Relaxed structures: Cmc21 Si2N2O(010) on F-43m CdTe(100)

2 cells of Si2N2O(010) on 4 of CdTe(100), with [100] along [01-1]; the film is strained by +4.0% and −4.8% in the plane and −0.5% along its normal. The learned potential PET-MAD placed the film on the substrate, for up to three pairs of terminations. DFT then relaxed up to 6 Å on each side of the interface, with the rest of the substrate held and the rest of the film rigid, and the same atoms of each slab alone.

The interface (28 Cd, 56 N, 28 O, 56 Si and 28 Te atoms), relaxed in r2SCAN+rVV10:
196
Lattice="0 9.2304 0 -9.2304 0 0 0 0 53.76" pbc="T T F"
Cd -6.926 2.304 6.828
Cd -2.311 6.919 6.828
Te -4.296 2.308 6.86
Te -0.323 2.311 6.864
Te -8.912 6.923 6.86
Te -4.938 6.926 6.864
Cd -4.615 0.003 8.544
Cd 0 0.001 8.54
Cd -4.615 4.616 8.54
Cd 0 4.618 8.544
Te -6.925 0.015 10.191
Te -6.922 4.602 10.19
Te -2.309 4.63 10.191
Te -2.307 9.217 10.19
Cd -6.923 2.308 11.816
Cd -2.308 2.308 11.816
Cd -6.923 6.923 11.816
Cd -2.308 6.923 11.816
Te -4.615 2.308 13.447
Te 0 2.308 13.447
Te -4.615 6.923 13.447
Te 0 6.923 13.447
Cd -4.615 0 15.079
Cd 0 0 15.079
Cd -4.615 4.615 15.079
Cd 0 4.615 15.079
Te -6.923 0 16.711
Te -2.308 0 16.711
Te -6.923 4.615 16.711
Te -2.308 4.615 16.711
Cd -6.923 2.308 18.343
Cd -2.308 2.308 18.343
Cd -6.923 6.923 18.343
Cd -2.308 6.923 18.343
Te -4.615 2.308 19.974
Te 0 2.308 19.974
Te -4.615 6.923 19.974
Te 0 6.923 19.974
Cd -4.615 0 21.606
Cd 0 0 21.606
Cd -4.615 4.615 21.606
Cd 0 4.615 21.606
Te -6.921 0.061 23.236
Te -2.317 4.537 23.189
Te -6.926 4.671 23.247
Te -2.284 9.039 23.268
Cd -2.038 2.174 24.72
Cd -6.837 2.302 24.935
Cd -2.007 6.702 24.946
Cd -6.87 7.032 24.895
Te -4.429 2.8 26.312
Te -9.181 2.887 26.355
Te -4.488 6.847 26.407
Te -9.063 6.558 26.644
Cd -3.008 0.261 27.205
O -9.152 0.268 28.243
O -5.199 0.292 28.323
Si -0.576 1.751 28.533
Si -5.293 1.947 28.544
Cd -7.037 4.926 28.605
Si -5.307 7.879 28.577
Si -0.566 8.031 28.575
N -2.219 1.808 28.676
N -6.817 2.638 28.7
N -6.834 7.225 28.744
N -2.215 7.972 28.675
N -9.128 2.335 30.004
N -4.494 2.328 30.008
N -4.494 7.499 30.027
Si -7.476 1.953 30.149
N -9.135 7.521 30.07
Si -2.872 1.8 30.232
Si -7.482 7.909 30.187
Si -2.87 8.009 30.238
O -7.225 0.317 30.364
O -2.824 0.29 30.894
O -4.993 4.915 30.87
O -0.23 4.911 30.885
Si -5.182 3.317 31.232
Si -0.571 3.332 31.22
Si -5.187 6.508 31.244
Si -0.573 6.482 31.245
N -6.829 2.928 31.42
N -2.215 2.961 31.361
N -6.828 6.914 31.44
N -2.218 6.851 31.369
N -9.144 2.944 32.772
N -4.513 2.942 32.772
N -9.15 6.86 32.795
N -4.516 6.873 32.784
Si -2.861 3.324 32.924
Si -2.865 6.494 32.932
Si -7.496 3.327 32.951
Si -7.499 6.493 32.961
O -7.217 4.91 33.281
O -2.589 4.909 33.264
O -4.916 0.297 33.642
O -0.285 0.296 33.637
Si -5.182 1.884 33.962
Si -0.566 1.884 33.962
Si -5.185 7.941 33.962
Si -0.57 7.941 33.962
N -6.826 2.273 34.127
N -2.211 2.273 34.127
N -6.832 7.559 34.124
N -2.217 7.559 34.124
N -9.134 2.273 35.507
N -4.519 2.273 35.507
N -9.138 7.557 35.509
N -4.523 7.557 35.509
Si -7.489 1.884 35.671
Si -2.874 1.884 35.671
Si -7.492 7.942 35.673
Si -2.877 7.942 35.673
O -7.225 0.297 35.995
O -2.609 0.297 35.995
O -4.917 4.912 36.371
O -0.301 4.912 36.371
Si -5.185 3.325 36.693
Si -0.57 3.325 36.693
Si -5.182 6.499 36.692
Si -0.566 6.499 36.692
N -6.832 2.944 36.855
N -2.217 2.944 36.855
N -6.826 6.888 36.857
N -2.211 6.888 36.857
N -9.138 2.942 38.239
N -4.523 2.942 38.239
N -9.134 6.888 38.237
N -4.519 6.888 38.237
Si -7.492 3.326 38.403
Si -2.877 3.326 38.403
Si -7.489 6.499 38.402
Si -2.874 6.499 38.402
O -7.225 4.912 38.726
O -2.609 4.912 38.726
O -4.917 0.297 39.101
O -0.301 0.297 39.101
Si -5.182 1.884 39.423
Si -0.566 1.884 39.423
Si -5.185 7.941 39.423
Si -0.57 7.941 39.423
N -6.826 2.273 39.587
N -2.211 2.273 39.587
N -6.832 7.559 39.585
N -2.217 7.559 39.585
N -9.134 2.273 40.968
N -4.519 2.273 40.968
N -9.138 7.557 40.97
N -4.523 7.557 40.97
Si -7.489 1.884 41.132
Si -2.874 1.884 41.132
Si -7.492 7.942 41.133
Si -2.877 7.942 41.133
O -7.225 0.297 41.456
O -2.609 0.297 41.456
O -4.904 4.913 41.817
O -0.289 4.913 41.817
Si -5.18 3.33 42.15
Si -0.564 3.33 42.15
Si -5.18 6.496 42.151
Si -0.565 6.496 42.151
N -6.828 2.951 42.306
N -2.213 2.951 42.306
N -6.829 6.873 42.305
N -2.214 6.873 42.305
N -9.138 2.963 43.702
N -4.522 2.963 43.702
N -9.137 6.865 43.702
N -4.522 6.865 43.702
Si -7.496 3.35 43.838
Si -2.881 3.35 43.838
Si -7.497 6.475 43.837
Si -2.882 6.475 43.837
O -7.186 4.913 44.177
O -2.57 4.913 44.177
O -5.013 0.299 44.334
O -0.398 0.299 44.334
Si -5.151 1.862 44.885
Si -0.536 1.862 44.885
Si -5.151 7.965 44.884
Si -0.536 7.965 44.884
N -6.802 2.298 45.024
N -2.186 2.298 45.024
N -6.802 7.529 45.022
N -2.187 7.529 45.022
Si -7.625 1.658 46.316
Si -3.01 1.658 46.316
Si -7.624 8.166 46.317
Si -3.009 8.166 46.317
N -9.169 7.784 46.449
N -4.554 7.784 46.449
N -9.171 2.038 46.451
N -4.555 2.038 46.451
O -6.965 0.297 46.932
O -2.35 0.297 46.932

The strained slab of Cmc21 Si2N2O(010) alone (56 N, 28 O and 56 Si atoms), relaxed in r2SCAN+rVV10:
140
Lattice="0 9.2304 0 -9.2304 0 0 0 0 32" pbc="T T F"
O -4.668 0.3 6.617
O -0.053 0.3 6.617
N -6.869 2.043 7.085
N -2.254 2.043 7.086
N -6.87 7.787 7.085
N -2.255 7.787 7.085
Si -5.324 1.664 7.223
Si -0.709 1.664 7.223
Si -5.326 8.166 7.223
Si -0.711 8.166 7.223
N -9.114 2.312 8.512
N -4.499 2.312 8.511
N -9.116 7.52 8.512
N -4.501 7.519 8.512
Si -7.465 1.864 8.652
Si -2.85 1.864 8.652
Si -7.466 7.967 8.652
Si -2.851 7.967 8.652
O -7.355 0.3 9.202
O -2.74 0.3 9.202
O -4.877 4.915 9.363
O -0.262 4.916 9.363
Si -5.19 3.354 9.705
Si -0.574 3.354 9.705
Si -5.192 6.476 9.705
Si -0.577 6.477 9.705
N -6.83 2.963 9.839
N -2.214 2.963 9.839
N -6.832 6.867 9.839
N -2.217 6.867 9.839
N -9.137 2.95 11.236
N -4.521 2.95 11.236
N -9.14 6.878 11.237
N -4.525 6.878 11.237
Si -7.487 3.333 11.393
Si -2.872 3.333 11.393
Si -7.489 6.498 11.392
Si -2.874 6.498 11.392
O -7.211 4.916 11.73
O -2.596 4.916 11.73
O -4.911 0.299 12.088
O -0.295 0.299 12.088
Si -5.184 1.886 12.413
Si -0.569 1.886 12.413
Si -5.187 7.943 12.414
Si -0.572 7.943 12.414
N -6.828 2.275 12.578
N -2.213 2.275 12.578
N -6.834 7.561 12.575
N -2.219 7.561 12.575
N -9.136 2.275 13.959
N -4.521 2.275 13.959
N -9.141 7.559 13.96
N -4.525 7.559 13.96
Si -7.491 1.886 14.123
Si -2.876 1.886 14.123
Si -7.494 7.944 14.124
Si -2.879 7.944 14.124
O -7.227 0.299 14.447
O -2.611 0.299 14.447
O -4.919 4.914 14.822
O -0.304 4.914 14.822
Si -5.187 3.327 15.144
Si -0.572 3.327 15.144
Si -5.184 6.501 15.144
Si -0.569 6.501 15.144
N -6.834 2.946 15.306
N -2.219 2.946 15.306
N -6.828 6.89 15.309
N -2.213 6.89 15.309
N -9.141 2.944 16.691
N -4.525 2.944 16.691
N -9.136 6.89 16.689
N -4.521 6.89 16.689
Si -7.494 3.328 16.854
Si -2.879 3.328 16.854
Si -7.491 6.501 16.853
Si -2.876 6.501 16.853
O -7.227 4.915 17.177
O -2.611 4.915 17.177
O -4.919 0.299 17.553
O -0.304 0.299 17.553
Si -5.184 1.886 17.874
Si -0.569 1.886 17.874
Si -5.187 7.943 17.874
Si -0.572 7.943 17.874
N -6.828 2.275 18.039
N -2.213 2.275 18.039
N -6.834 7.561 18.036
N -2.219 7.561 18.036
N -9.136 2.275 19.419
N -4.521 2.275 19.419
N -9.141 7.559 19.421
N -4.525 7.559 19.421
Si -7.491 1.886 19.584
Si -2.876 1.886 19.584
Si -7.494 7.944 19.585
Si -2.879 7.944 19.585
O -7.227 0.299 19.907
O -2.611 0.299 19.907
O -4.907 4.915 20.269
O -0.291 4.915 20.269
Si -5.182 3.332 20.602
Si -0.567 3.332 20.602
Si -5.183 6.498 20.602
Si -0.567 6.498 20.602
N -6.831 2.953 20.757
N -2.215 2.953 20.757
N -6.831 6.875 20.756
N -2.216 6.875 20.756
N -9.14 2.965 22.153
N -4.525 2.965 22.153
N -9.14 6.867 22.153
N -4.524 6.867 22.153
Si -7.499 3.352 22.29
Si -2.883 3.352 22.29
Si -7.499 6.477 22.288
Si -2.884 6.477 22.288
O -7.188 4.915 22.628
O -2.572 4.915 22.628
O -5.015 0.301 22.785
O -0.4 0.301 22.785
Si -5.154 1.864 23.336
Si -0.538 1.864 23.336
Si -5.154 7.967 23.335
Si -0.538 7.967 23.335
N -6.804 2.3 23.475
N -2.189 2.3 23.475
N -6.805 7.532 23.473
N -2.189 7.532 23.473
Si -7.628 1.66 24.767
Si -3.012 1.66 24.767
Si -7.626 8.168 24.769
Si -3.011 8.168 24.769
N -9.173 2.04 24.903
N -4.558 2.04 24.903
N -9.171 7.786 24.9
N -4.556 7.786 24.9
O -6.967 0.299 25.384
O -2.352 0.299 25.384

The interface (28 Cd, 56 N, 28 O, 56 Si and 28 Te atoms), relaxed in r2SCAN+rVV10:
196
Lattice="0 9.2304 0 -9.2304 0 0 0 0 53.76" pbc="T T F"
Cd -6.926 2.304 7.068
Te -4.296 2.308 7.099
Te -0.323 2.311 7.104
Te -8.912 6.923 7.099
Te -4.938 6.926 7.104
Cd -2.311 6.919 7.068
Cd -4.615 0.003 8.784
Cd 0 0.001 8.78
Cd -4.615 4.616 8.78
Cd 0 4.618 8.784
Te -6.925 0.015 10.43
Te -6.922 4.602 10.43
Te -2.309 4.63 10.43
Te -2.307 9.217 10.43
Cd -6.923 2.308 12.055
Cd -2.308 2.308 12.055
Cd -6.923 6.923 12.055
Cd -2.308 6.923 12.055
Te -4.615 2.308 13.687
Te 0 2.308 13.687
Te -4.615 6.923 13.687
Te 0 6.923 13.687
Cd -4.615 0 15.319
Cd 0 0 15.319
Cd -4.615 4.615 15.319
Cd 0 4.615 15.319
Te -6.923 0 16.95
Te -2.308 0 16.95
Te -6.923 4.615 16.95
Te -2.308 4.615 16.95
Cd -6.923 2.308 18.582
Cd -2.308 2.308 18.582
Cd -6.923 6.923 18.582
Cd -2.308 6.923 18.582
Te -4.615 2.308 20.214
Te 0 2.308 20.214
Te -4.615 6.923 20.214
Te 0 6.923 20.214
Cd -4.615 0 21.846
Cd 0 0 21.846
Cd -4.615 4.615 21.846
Cd 0 4.615 21.846
Te -2.302 4.61 23.416
Te -6.919 0.006 23.497
Te -6.915 4.619 23.466
Te -2.315 9.227 23.529
Cd -6.798 2.317 25.129
Cd -2.037 2.388 25.092
Cd -2.036 6.835 25.087
Cd -6.781 6.928 25.123
Te -4.46 2.515 26.677
Te -4.453 6.709 26.68
Te -9.093 7.01 26.748
Te -9.102 2.168 26.757
Cd -3.908 9.228 27.616
Cd -7.625 4.606 28.014
N -2.371 2.613 28.914
N -2.369 6.602 28.913
N -6.829 2.753 28.975
N -6.828 6.463 28.974
Si -0.796 2.986 29.077
Si -0.795 6.228 29.078
Si -5.203 3.04 29.162
O -0.396 4.607 29.237
Si -5.203 6.176 29.162
O -4.807 4.608 29.386
O -7.258 9.223 29.722
O -2.734 9.223 29.688
Si -7.511 1.614 30.049
Si -7.509 7.602 30.048
Si -2.899 1.613 30.118
Si -2.897 7.602 30.117
N -9.173 2.006 30.224
N -9.171 7.209 30.223
N -4.571 1.912 30.275
N -4.569 7.304 30.276
N -6.897 1.918 31.661
N -2.252 1.905 31.687
N -6.895 7.297 31.66
N -2.25 7.309 31.686
Si -5.248 1.557 31.832
Si -0.583 1.578 31.788
Si -0.582 7.637 31.788
Si -5.247 7.658 31.832
O -0.278 9.223 32.08
O -4.935 9.223 32.188
O -7.247 4.608 32.483
O -2.632 4.607 32.485
Si -7.53 3.02 32.819
Si -2.912 3.018 32.825
Si -7.528 6.196 32.818
Si -2.91 6.198 32.825
N -9.181 2.646 32.982
N -4.568 2.647 32.98
N -9.179 6.569 32.981
N -4.565 6.568 32.979
N -6.871 2.636 34.37
N -2.256 2.636 34.37
N -6.867 6.583 34.369
N -2.252 6.583 34.369
Si -5.225 3.021 34.534
Si -0.61 3.021 34.534
Si -5.222 6.193 34.533
Si -0.607 6.193 34.533
O -4.958 4.607 34.857
O -0.342 4.607 34.857
O -7.265 9.222 35.232
O -2.65 9.222 35.232
Si -7.53 1.578 35.554
Si -2.915 1.578 35.554
Si -7.533 7.635 35.554
Si -2.918 7.635 35.554
N -9.174 1.968 35.719
N -4.559 1.968 35.719
N -9.18 7.253 35.716
N -4.565 7.253 35.716
N -6.867 1.967 37.099
N -2.252 1.967 37.099
N -6.871 7.252 37.101
N -2.256 7.252 37.101
Si -5.222 1.578 37.263
Si -0.607 1.578 37.263
Si -5.225 7.636 37.264
Si -0.61 7.636 37.264
O -4.958 9.222 37.587
O -0.342 9.222 37.587
O -7.265 4.606 37.963
O -2.65 4.606 37.963
Si -7.533 3.02 38.284
Si -2.918 3.02 38.284
Si -7.53 6.193 38.284
Si -2.915 6.193 38.284
N -9.18 2.638 38.446
N -4.565 2.638 38.446
N -9.174 6.583 38.449
N -4.559 6.583 38.449
N -6.871 2.636 39.831
N -2.256 2.636 39.831
N -6.867 6.583 39.829
N -2.252 6.583 39.829
Si -5.225 3.021 39.995
Si -0.61 3.021 39.995
Si -5.222 6.193 39.994
Si -0.607 6.193 39.994
O -4.958 4.607 40.318
O -0.342 4.607 40.318
O -7.265 9.222 40.693
O -2.65 9.222 40.693
Si -7.53 1.578 41.015
Si -2.915 1.578 41.015
Si -7.533 7.635 41.015
Si -2.918 7.635 41.015
N -9.174 1.968 41.179
N -4.559 1.968 41.179
N -9.18 7.253 41.177
N -4.565 7.253 41.177
N -6.868 1.962 42.559
N -2.253 1.962 42.559
N -6.87 7.253 42.56
N -2.255 7.253 42.56
Si -5.218 1.587 42.729
Si -0.603 1.587 42.729
Si -5.219 7.629 42.73
Si -0.604 7.629 42.73
O -4.948 9.223 43.06
O -0.333 9.223 43.06
O -7.235 4.608 43.437
O -2.62 4.608 43.437
Si -7.533 3.028 43.735
Si -2.918 3.028 43.735
Si -7.535 6.186 43.735
Si -2.919 6.186 43.735
N -9.18 2.651 43.907
N -4.565 2.651 43.907
N -9.181 6.563 43.905
N -4.566 6.563 43.905
N -6.856 2.577 45.274
N -2.241 2.577 45.274
N -6.856 6.639 45.272
N -2.24 6.639 45.272
Si -5.209 2.997 45.52
Si -0.594 2.997 45.52
Si -5.21 6.22 45.52
Si -0.595 6.22 45.52
O -5.04 4.608 45.753
O -0.425 4.608 45.753
Si -7.758 1.505 46.212
Si -3.143 1.505 46.212
Si -7.758 7.707 46.216
Si -3.143 7.707 46.216
O -7.189 9.222 46.336
O -2.574 9.222 46.336
N -9.221 1.954 46.69
N -4.606 1.954 46.69
N -9.222 7.259 46.692
N -4.607 7.259 46.692

The strained slab of Cmc21 Si2N2O(010) alone (56 N, 28 O and 56 Si atoms), relaxed in r2SCAN+rVV10:
140
Lattice="0 9.2304 0 -9.2304 0 0 0 0 32" pbc="T T F"
N -6.908 2.617 7.066
N -2.293 2.617 7.066
N -6.906 6.599 7.064
N -2.291 6.599 7.064
O -4.897 4.607 7.407
O -0.282 4.607 7.407
Si -5.453 3.088 7.548
Si -0.838 3.088 7.548
Si -5.452 6.125 7.547
Si -0.837 6.125 7.547
O -7.36 9.222 8.01
O -2.745 9.222 8.009
Si -7.523 1.6 8.255
Si -2.908 1.6 8.255
Si -7.521 7.613 8.254
Si -2.906 7.613 8.253
N -9.165 2.033 8.505
N -4.55 2.033 8.505
N -9.163 7.18 8.504
N -4.548 7.18 8.504
N -6.875 1.948 9.865
N -2.26 1.948 9.865
N -6.873 7.263 9.863
N -2.258 7.263 9.863
Si -5.23 1.57 10.041
Si -0.614 1.569 10.041
Si -5.228 7.642 10.041
Si -0.613 7.642 10.041
O -4.925 9.221 10.338
O -0.31 9.221 10.338
O -7.253 4.606 10.708
O -2.638 4.606 10.708
Si -7.529 3.014 11.044
Si -2.914 3.014 11.044
Si -7.526 6.199 11.043
Si -2.911 6.199 11.043
N -9.181 2.637 11.216
N -4.565 2.637 11.216
N -9.178 6.574 11.215
N -4.562 6.575 11.215
N -6.873 2.635 12.597
N -2.258 2.635 12.597
N -6.869 6.581 12.595
N -2.254 6.581 12.595
Si -5.227 3.02 12.761
Si -0.611 3.02 12.761
Si -5.224 6.192 12.76
Si -0.609 6.192 12.76
O -4.959 4.606 13.084
O -0.344 4.606 13.084
O -7.266 9.22 13.46
O -2.651 9.22 13.46
Si -7.532 1.577 13.781
Si -2.916 1.577 13.781
Si -7.535 7.634 13.781
Si -2.919 7.634 13.781
N -9.176 1.966 13.945
N -4.561 1.966 13.945
N -9.182 7.252 13.943
N -4.567 7.252 13.943
N -6.869 1.966 15.326
N -2.254 1.966 15.326
N -6.873 7.25 15.328
N -2.258 7.25 15.328
Si -5.224 1.577 15.49
Si -0.609 1.577 15.49
Si -5.227 7.635 15.491
Si -0.611 7.635 15.491
O -4.959 9.221 15.814
O -0.344 9.221 15.814
O -7.266 4.605 16.19
O -2.651 4.605 16.19
Si -7.535 3.018 16.511
Si -2.919 3.018 16.511
Si -7.532 6.192 16.511
Si -2.916 6.192 16.511
N -9.182 2.637 16.673
N -4.567 2.637 16.673
N -9.176 6.582 16.676
N -4.561 6.582 16.676
N -6.873 2.635 18.058
N -2.258 2.635 18.058
N -6.869 6.581 18.056
N -2.254 6.581 18.056
Si -5.227 3.02 18.222
Si -0.611 3.02 18.222
Si -5.224 6.192 18.221
Si -0.609 6.192 18.221
O -4.959 4.606 18.545
O -0.344 4.606 18.545
O -7.266 9.22 18.92
O -2.651 9.22 18.92
Si -7.532 1.577 19.241
Si -2.916 1.577 19.241
Si -7.535 7.634 19.242
Si -2.919 7.634 19.242
N -9.176 1.966 19.406
N -4.561 1.966 19.406
N -9.182 7.252 19.404
N -4.567 7.252 19.404
N -6.87 1.961 20.786
N -2.255 1.961 20.786
N -6.872 7.252 20.787
N -2.256 7.252 20.787
Si -5.22 1.585 20.956
Si -0.604 1.585 20.956
Si -5.221 7.628 20.957
Si -0.606 7.628 20.957
O -4.95 9.222 21.287
O -0.335 9.222 21.287
O -7.237 4.606 21.663
O -2.622 4.606 21.663
Si -7.535 3.027 21.962
Si -2.92 3.027 21.962
Si -7.536 6.185 21.962
Si -2.921 6.185 21.962
N -9.182 2.65 22.134
N -4.566 2.65 22.134
N -9.183 6.561 22.132
N -4.568 6.561 22.132
N -6.857 2.575 23.501
N -2.242 2.575 23.501
N -6.857 6.638 23.499
N -2.242 6.638 23.499
Si -5.211 2.995 23.747
Si -0.596 2.995 23.747
Si -5.212 6.218 23.747
Si -0.596 6.218 23.747
O -5.042 4.607 23.98
O -0.427 4.607 23.98
Si -7.76 1.503 24.439
Si -3.145 1.503 24.439
Si -7.76 7.705 24.443
Si -3.145 7.705 24.443
O -7.191 9.22 24.563
O -2.575 9.22 24.563
N -9.222 1.953 24.917
N -4.607 1.953 24.917
N -9.223 7.257 24.919
N -4.608 7.257 24.919

The interface (28 Cd, 56 N, 28 O, 56 Si and 28 Te atoms), relaxed in r2SCAN+rVV10:
196
Lattice="0 9.2304 0 -9.2304 0 0 0 0 56" pbc="T T F"
Te -0.024 2.299 7.203
Te -4.64 6.915 7.203
Cd -9.229 0.595 9.274
Cd -9.217 4.02 9.264
Cd -4.614 5.21 9.274
Cd -4.602 8.635 9.264
Te -6.919 0.006 10.788
Te -2.306 0.007 10.799
Te -6.921 4.622 10.799
Te -2.304 4.622 10.788
Cd -6.899 2.311 12.443
Cd -2.329 2.32 12.445
Cd -6.945 6.935 12.445
Cd -2.283 6.926 12.443
Te -4.615 2.308 14.065
Te 0 2.308 14.065
Te -4.615 6.923 14.065
Te 0 6.923 14.065
Cd -4.615 0 15.697
Cd 0 0 15.697
Cd -4.615 4.615 15.697
Cd 0 4.615 15.697
Te -6.923 0 17.329
Te -2.308 0 17.329
Te -6.923 4.615 17.329
Te -2.308 4.615 17.329
Cd -6.923 2.308 18.961
Cd -2.308 2.308 18.961
Cd -6.923 6.923 18.961
Cd -2.308 6.923 18.961
Te -4.615 2.308 20.592
Te 0 2.308 20.592
Te -4.615 6.923 20.592
Te 0 6.923 20.592
Cd -4.615 0 22.224
Cd 0 0 22.224
Cd -4.615 4.615 22.224
Cd 0 4.615 22.224
Te -6.923 0 23.856
Te -2.308 0 23.856
Te -6.923 4.615 23.856
Te -2.308 4.615 23.856
Cd -6.62 2.306 25.404
Cd -2.614 6.922 25.402
Cd -1.893 2.354 25.548
Cd -7.321 6.966 25.547
Te -4.309 1.899 26.946
Te -4.913 6.51 26.952
Te -8.694 2.499 27.278
Te -0.537 7.125 27.278
Cd -4.431 8.608 28.744
Cd -4.742 3.978 28.775
Cd -1.306 0.216 29.026
Cd -7.886 4.803 29.017
Te -7.487 0.175 29.071
Te -1.713 4.824 29.052
O -4.54 1.267 30.161
O -4.676 5.888 30.162
Si -2.9 1.738 30.363
Si -6.316 6.349 30.359
Si -6.093 1.744 30.527
N -6.312 3.39 30.488
N -2.868 3.443 30.511
Si -3.121 6.364 30.523
N -2.905 8.011 30.486
N -6.361 8.054 30.517
N -2.591 1.089 31.939
N -6.628 5.702 31.936
N -6.539 1.076 32.024
N -2.677 5.695 32.02
Si -3.069 4.037 32.139
Si -6.168 4.055 32.081
Si -6.15 8.648 32.144
Si -3.051 8.672 32.079
O -4.624 3.846 32.615
O -4.595 8.454 32.613
O -9.209 1.45 32.783
O -0.009 6.065 32.783
Si -7.641 1.745 33.146
Si -1.555 1.74 33.129
Si -7.663 6.352 33.129
Si -1.577 6.363 33.144
N -7.275 3.397 33.25
N -1.943 8.015 33.248
N -1.937 3.39 33.267
N -7.282 8.002 33.271
N -7.281 1.082 34.688
N -1.948 1.084 34.671
N -7.267 5.695 34.67
N -1.937 5.701 34.688
Si -7.639 4.044 34.815
Si -1.568 4.047 34.827
Si -7.653 8.659 34.83
Si -1.581 8.662 34.814
O -9.219 3.755 35.156
O -0.002 8.37 35.157
O -4.608 1.466 35.514
O -4.608 6.081 35.515
Si -6.195 1.74 35.842
Si -3.022 1.744 35.843
Si -6.195 6.356 35.842
Si -3.022 6.359 35.843
N -6.585 3.385 36.007
N -2.64 3.391 36.004
N -6.585 8 36.007
N -2.64 8.006 36.004
N -6.584 1.078 37.388
N -2.638 1.082 37.389
N -6.584 5.693 37.388
N -2.638 5.697 37.389
Si -6.195 4.048 37.552
Si -3.022 4.051 37.553
Si -6.195 8.663 37.552
Si -3.022 8.666 37.553
O -4.609 3.783 37.876
O -4.609 8.399 37.876
O -9.223 1.475 38.252
O -9.223 6.091 38.252
Si -7.637 1.744 38.573
Si -1.58 1.74 38.573
Si -7.637 6.359 38.573
Si -1.58 6.356 38.573
N -7.255 3.391 38.735
N -1.969 3.385 38.737
N -7.255 8.006 38.735
N -1.969 8 38.737
N -7.253 1.082 40.12
N -1.969 1.078 40.118
N -7.253 5.697 40.12
N -1.969 5.693 40.118
Si -1.58 4.048 40.282
Si -7.638 4.051 40.283
Si -7.638 8.666 40.283
Si -1.58 8.663 40.282
O -9.224 3.783 40.606
O -9.224 8.399 40.606
O -4.608 1.475 40.982
O -4.608 6.091 40.982
Si -6.195 1.74 41.303
Si -3.022 1.744 41.303
Si -6.195 6.356 41.303
Si -3.022 6.359 41.303
N -6.585 3.385 41.468
N -2.64 3.391 41.465
N -6.585 8 41.468
N -2.64 8.006 41.465
N -6.584 1.078 42.848
N -6.584 5.693 42.848
N -2.638 1.082 42.85
N -2.638 5.697 42.85
Si -6.195 4.048 43.013
Si -3.022 4.051 43.014
Si -6.195 8.663 43.013
Si -3.022 8.666 43.014
O -4.609 3.783 43.337
O -4.609 8.399 43.337
O -9.225 1.463 43.698
O -9.225 6.078 43.698
Si -7.642 1.738 44.031
Si -1.577 1.739 44.031
Si -7.642 6.354 44.031
Si -1.577 6.354 44.031
N -7.262 3.387 44.186
N -1.954 3.388 44.185
N -7.262 8.002 44.186
N -1.954 8.003 44.185
N -7.274 1.081 45.582
N -1.946 1.081 45.582
N -7.274 5.696 45.582
N -1.946 5.696 45.582
Si -7.662 4.055 45.719
Si -1.556 4.056 45.718
Si -7.662 8.67 45.719
Si -1.556 8.671 45.718
O -9.225 3.744 46.057
O -9.225 8.36 46.057
O -4.611 1.572 46.214
O -4.611 6.187 46.214
Si -6.174 1.71 46.765
Si -3.046 1.71 46.764
Si -6.174 6.325 46.765
Si -3.046 6.325 46.764
N -6.609 3.36 46.904
N -2.61 3.361 46.902
N -6.609 7.976 46.904
N -2.61 7.976 46.902
Si -5.969 4.184 48.197
Si -3.247 4.183 48.198
Si -5.969 8.8 48.197
Si -3.247 8.798 48.198
N -6.349 1.114 48.332
N -2.865 1.112 48.329
N -6.349 5.729 48.332
N -2.865 5.728 48.329
O -4.609 3.524 48.813
O -4.609 8.139 48.813
